Relaxed structures from a DFT study of MoHCp adsorbed on Mo(110)

They can include metastable forms and reference structures, such as a clean host or a free molecule. Learned potentials proposed many of the starting structures, and made any amorphous part.

A slab (C5H6Mo65), relaxed in rev-vdW-DF2 with the first 32 atoms held:
76
Lattice="10.9074 0 0 -3.6358 10.2836 0 0 0 25" pbc="T T F"
Mo 0 0 6
Mo 2.727 0 6
Mo 5.454 0 6
Mo 8.181 0 6
Mo -0.909 2.571 6
Mo 1.818 2.571 6
Mo 4.545 2.571 6
Mo 7.272 2.571 6
Mo -1.818 5.142 6
Mo 0.909 5.142 6
Mo 3.636 5.142 6
Mo 6.363 5.142 6
Mo -2.727 7.713 6
Mo 0 7.713 6
Mo 2.727 7.713 6
Mo 5.454 7.713 6
Mo 0.909 1.285 8.226
Mo 3.636 1.285 8.226
Mo 6.363 1.285 8.226
Mo 9.089 1.285 8.226
Mo 0 3.856 8.226
Mo 2.727 3.856 8.226
Mo 5.454 3.856 8.226
Mo 8.181 3.856 8.226
Mo -0.909 6.427 8.226
Mo 1.818 6.427 8.226
Mo 4.545 6.427 8.226
Mo 7.272 6.427 8.226
Mo -1.818 8.998 8.226
Mo 0.909 8.998 8.226
Mo 3.636 8.998 8.226
Mo 6.363 8.998 8.226
Mo 1.799 2.55 10.428
Mo -1.797 5.166 10.432
Mo 5.469 7.736 10.427
Mo 1.803 10.256 10.431
Mo 8.164 0.001 10.477
Mo 10.896 0.008 10.472
Mo 4.538 2.554 10.461
Mo 7.262 2.577 10.459
Mo 9.992 2.586 10.477
Mo 0.919 5.14 10.475
Mo 3.638 5.138 10.458
Mo 6.378 5.152 10.46
Mo -2.719 7.715 10.479
Mo 0.023 7.697 10.492
Mo 2.732 7.705 10.474
Mo -0.909 10.276 10.479
Mo 0.888 1.287 12.606
Mo 3.624 1.26 12.601
Mo 6.346 1.288 12.649
Mo -0.004 3.849 12.608
Mo 2.723 3.864 12.602
Mo 8.176 3.872 12.646
Mo -0.881 6.39 12.598
Mo 4.549 6.438 12.591
Mo 7.289 6.445 12.608
Mo -1.826 9.002 12.599
Mo 0.952 8.985 12.598
Mo 3.638 9.008 12.607
Mo 6.356 9.02 12.604
Mo 9.131 1.256 12.749
Mo 1.857 6.394 12.746
Mo 5.412 3.881 12.764
Mo 7.208 2.623 14.482
H 8.739 1.535 14.561
C 3.776 3.641 14.691
C 2.879 4.831 14.709
C 5.159 5.549 14.693
C 3.756 6.032 14.716
C 5.191 4.071 14.898
H 3.445 2.701 15.144
H 5.957 6.157 15.132
H 1.984 4.803 15.338
H 3.501 6.898 15.331
H 5.724 3.685 15.811

A slab (C5H6Mo65), relaxed in rev-vdW-DF2 with the first 32 atoms held:
76
Lattice="10.9074 0 0 -3.6358 10.2836 0 0 0 25" pbc="T T F"
Mo 0 0 6
Mo 2.727 0 6
Mo 5.454 0 6
Mo 8.181 0 6
Mo -0.909 2.571 6
Mo 1.818 2.571 6
Mo 4.545 2.571 6
Mo 7.272 2.571 6
Mo -1.818 5.142 6
Mo 0.909 5.142 6
Mo 3.636 5.142 6
Mo 6.363 5.142 6
Mo -2.727 7.713 6
Mo 0 7.713 6
Mo 2.727 7.713 6
Mo 5.454 7.713 6
Mo 0.909 1.285 8.226
Mo 3.636 1.285 8.226
Mo 6.363 1.285 8.226
Mo 9.089 1.285 8.226
Mo 0 3.856 8.226
Mo 2.727 3.856 8.226
Mo 5.454 3.856 8.226
Mo 8.181 3.856 8.226
Mo -0.909 6.427 8.226
Mo 1.818 6.427 8.226
Mo 4.545 6.427 8.226
Mo 7.272 6.427 8.226
Mo -1.818 8.998 8.226
Mo 0.909 8.998 8.226
Mo 3.636 8.998 8.226
Mo 6.363 8.998 8.226
Mo 10.003 2.541 10.449
Mo 1.804 2.577 10.433
Mo 7.267 2.573 10.443
Mo -1.815 5.14 10.445
Mo 3.665 5.176 10.441
Mo -3.628 10.266 10.444
Mo 2.723 0.011 10.478
Mo 5.447 0.002 10.455
Mo 4.541 2.566 10.467
Mo 6.38 5.138 10.457
Mo 0.931 5.159 10.461
Mo -0.006 7.721 10.472
Mo 2.717 7.728 10.465
Mo 5.453 7.709 10.464
Mo 8.173 7.714 10.468
Mo 4.546 10.269 10.478
Mo 3.669 1.298 12.624
Mo 6.346 1.269 12.607
Mo 9.024 1.307 12.596
Mo 5.513 3.835 12.613
Mo -0.098 3.88 12.634
Mo 2.799 3.879 12.626
Mo 8.137 3.858 12.631
Mo -0.928 6.436 12.618
Mo 4.561 6.429 12.557
Mo 7.292 6.391 12.582
Mo 0.913 8.979 12.615
Mo 3.594 8.976 12.595
Mo 0.958 1.286 12.737
Mo 1.776 6.391 12.675
Mo -1.8 8.973 12.71
Mo 6.378 9.027 12.72
H 2.306 4.931 14.157
Mo 1.291 3.214 14.459
C 10.036 0.421 14.608
C -3.118 8.848 14.806
C -2.253 10.042 14.774
C 0.51 0.966 14.855
H 9.154 1.026 14.908
C 6.399 9.269 14.886
H -2.782 7.901 15.23
H -1.28 10.042 15.271
H 5.629 8.735 15.442
H 0.614 1.565 15.8

A slab (C5H6Mo65), relaxed in rev-vdW-DF2 with the first 32 atoms held:
76
Lattice="10.9074 0 0 -3.6358 10.2836 0 0 0 25" pbc="T T F"
Mo 0 0 6
Mo 2.727 0 6
Mo 5.454 0 6
Mo 8.181 0 6
Mo -0.909 2.571 6
Mo 1.818 2.571 6
Mo 4.545 2.571 6
Mo 7.272 2.571 6
Mo -1.818 5.142 6
Mo 0.909 5.142 6
Mo 3.636 5.142 6
Mo 6.363 5.142 6
Mo -2.727 7.713 6
Mo 0 7.713 6
Mo 2.727 7.713 6
Mo 5.454 7.713 6
Mo 0.909 1.285 8.226
Mo 3.636 1.285 8.226
Mo 6.363 1.285 8.226
Mo 9.089 1.285 8.226
Mo 0 3.856 8.226
Mo 2.727 3.856 8.226
Mo 5.454 3.856 8.226
Mo 8.181 3.856 8.226
Mo -0.909 6.427 8.226
Mo 1.818 6.427 8.226
Mo 4.545 6.427 8.226
Mo 7.272 6.427 8.226
Mo -1.818 8.998 8.226
Mo 0.909 8.998 8.226
Mo 3.636 8.998 8.226
Mo 6.363 8.998 8.226
Mo 5.472 0.022 10.441
Mo 9.074 5.117 10.44
Mo -0.906 2.566 10.467
Mo 1.817 2.569 10.458
Mo 4.538 2.575 10.464
Mo 7.273 2.57 10.467
Mo 0.895 5.135 10.458
Mo 6.356 5.147 10.465
Mo 3.621 5.152 10.467
Mo -2.72 7.708 10.468
Mo 0.005 7.71 10.465
Mo 2.729 7.728 10.458
Mo 5.455 7.714 10.457
Mo -3.625 10.276 10.464
Mo -0.902 10.279 10.469
Mo 4.55 10.282 10.467
Mo 0.926 1.278 12.589
Mo 3.635 1.325 12.602
Mo 6.365 1.289 12.59
Mo 9.097 1.28 12.606
Mo 0.011 3.832 12.613
Mo 5.465 3.849 12.61
Mo 2.72 3.865 12.601
Mo 8.177 3.851 12.589
Mo -0.959 6.362 12.615
Mo 4.534 6.432 12.601
Mo 7.232 6.417 12.601
Mo 3.662 8.996 12.612
Mo 6.378 8.986 12.589
Mo 0.951 9.063 12.62
Mo 1.838 6.415 12.73
Mo -1.781 8.976 12.706
H 1.634 6.56 14.606
Mo 0.121 7.612 14.552
H -2.402 9.463 14.925
C -1.621 8.873 15.445
H 8.278 6.885 15.749
H 3.614 0.125 15.827
C -1.786 7.539 15.95
C -0.406 9.406 15.993
C -0.663 7.247 16.77
C 0.185 8.395 16.797
H -0.466 6.298 17.264
H 1.136 8.469 17.318

A slab (C5H6Mo65), relaxed in rev-vdW-DF2 with the first 32 atoms held:
76
Lattice="10.9074 0 0 -3.6358 10.2836 0 0 0 25" pbc="T T F"
Mo 0 0 6
Mo 2.727 0 6
Mo 5.454 0 6
Mo 8.181 0 6
Mo -0.909 2.571 6
Mo 1.818 2.571 6
Mo 4.545 2.571 6
Mo 7.272 2.571 6
Mo -1.818 5.142 6
Mo 0.909 5.142 6
Mo 3.636 5.142 6
Mo 6.363 5.142 6
Mo -2.727 7.713 6
Mo 0 7.713 6
Mo 2.727 7.713 6
Mo 5.454 7.713 6
Mo 0.909 1.285 8.226
Mo 3.636 1.285 8.226
Mo 6.363 1.285 8.226
Mo 9.089 1.285 8.226
Mo 0 3.856 8.226
Mo 2.727 3.856 8.226
Mo 5.454 3.856 8.226
Mo 8.181 3.856 8.226
Mo -0.909 6.427 8.226
Mo 1.818 6.427 8.226
Mo 4.545 6.427 8.226
Mo 7.272 6.427 8.226
Mo -1.818 8.998 8.226
Mo 0.909 8.998 8.226
Mo 3.636 8.998 8.226
Mo 6.363 8.998 8.226
Mo 7.274 2.573 10.449
Mo -1.799 5.167 10.428
Mo 2.72 7.688 10.435
Mo 1.807 10.24 10.431
Mo -0.003 0.021 10.451
Mo 2.724 -0.001 10.462
Mo -0.91 2.588 10.461
Mo 1.824 2.569 10.47
Mo 4.546 2.557 10.472
Mo 0.918 5.133 10.469
Mo 3.653 5.13 10.478
Mo 6.378 5.144 10.47
Mo -0.003 7.711 10.461
Mo 5.434 7.71 10.46
Mo 8.16 7.723 10.481
Mo 4.546 10.276 10.489
Mo 0.916 1.262 12.61
Mo 3.606 1.283 12.615
Mo 6.316 1.276 12.613
Mo 8.202 3.846 12.643
Mo 0.031 3.862 12.601
Mo 2.743 3.859 12.63
Mo -0.903 6.407 12.584
Mo 1.824 6.438 12.577
Mo 4.579 6.433 12.62
Mo 7.298 6.415 12.604
Mo -1.776 8.981 12.603
Mo 0.907 9.006 12.585
Mo 9.105 1.256 12.706
Mo 5.395 3.902 12.748
Mo 3.634 9.027 12.689
Mo 6.4 8.992 12.738
Mo 7.209 2.592 14.444
H 5.683 3.727 14.586
C 9.912 0.219 14.714
C 4.898 8.591 14.759
C 4.008 9.752 14.828
C 8.501 0.707 14.885
C 6.299 9.037 14.874
H -0.167 0.802 15.136
H 4.605 7.612 15.155
H 3.083 9.704 15.408
H 7.024 8.528 15.509
H 8.403 1.335 15.822

A slab (C5H6Mo65), relaxed in rev-vdW-DF2 with the first 32 atoms held:
76
Lattice="10.9074 0 0 -3.6358 10.2836 0 0 0 25" pbc="T T F"
Mo 0 0 6
Mo 2.727 0 6
Mo 5.454 0 6
Mo 8.181 0 6
Mo -0.909 2.571 6
Mo 1.818 2.571 6
Mo 4.545 2.571 6
Mo 7.272 2.571 6
Mo -1.818 5.142 6
Mo 0.909 5.142 6
Mo 3.636 5.142 6
Mo 6.363 5.142 6
Mo -2.727 7.713 6
Mo 0 7.713 6
Mo 2.727 7.713 6
Mo 5.454 7.713 6
Mo 0.909 1.285 8.226
Mo 3.636 1.285 8.226
Mo 6.363 1.285 8.226
Mo 9.089 1.285 8.226
Mo 0 3.856 8.226
Mo 2.727 3.856 8.226
Mo 5.454 3.856 8.226
Mo 8.181 3.856 8.226
Mo -0.909 6.427 8.226
Mo 1.818 6.427 8.226
Mo 4.545 6.427 8.226
Mo 7.272 6.427 8.226
Mo -1.818 8.998 8.226
Mo 0.909 8.998 8.226
Mo 3.636 8.998 8.226
Mo 6.363 8.998 8.226
Mo 1.829 2.554 10.431
Mo 6.386 5.16 10.444
Mo 5.467 7.732 10.437
Mo 1.814 10.282 10.445
Mo 7.244 10.252 10.429
Mo 8.162 0.011 10.454
Mo 4.545 2.611 10.458
Mo 7.249 2.587 10.474
Mo 9.99 2.577 10.466
Mo -1.804 5.139 10.451
Mo 0.925 5.128 10.497
Mo 3.643 5.155 10.463
Mo -2.709 7.693 10.467
Mo 0.014 7.698 10.485
Mo 2.722 7.72 10.459
Mo -0.929 10.258 10.461
Mo 6.339 9.007 12.543
Mo 3.733 1.228 12.611
Mo 0.811 1.252 12.622
Mo 6.402 1.27 12.628
Mo 9.029 1.297 12.621
Mo -0.066 3.837 12.623
Mo 8.164 3.877 12.607
Mo -0.896 6.429 12.622
Mo 4.543 6.416 12.565
Mo 7.327 6.44 12.581
Mo 0.96 8.958 12.639
Mo 3.602 9.03 12.595
Mo 2.649 3.785 12.738
Mo 1.854 6.404 12.746
Mo -1.775 9.019 12.671
Mo 5.454 3.909 12.755
H 1.232 0.057 14.105
Mo 2.339 1.709 14.466
C 3.538 6.221 14.644
C 2.467 5.196 14.705
C 4.844 5.489 14.696
C 3.105 3.864 14.928
C 4.572 4.065 14.877
H 1.527 5.399 15.228
H 5.702 5.956 15.185
H 3.447 7.141 15.228
H 5.246 3.418 15.446
H 2.686 3.304 15.817
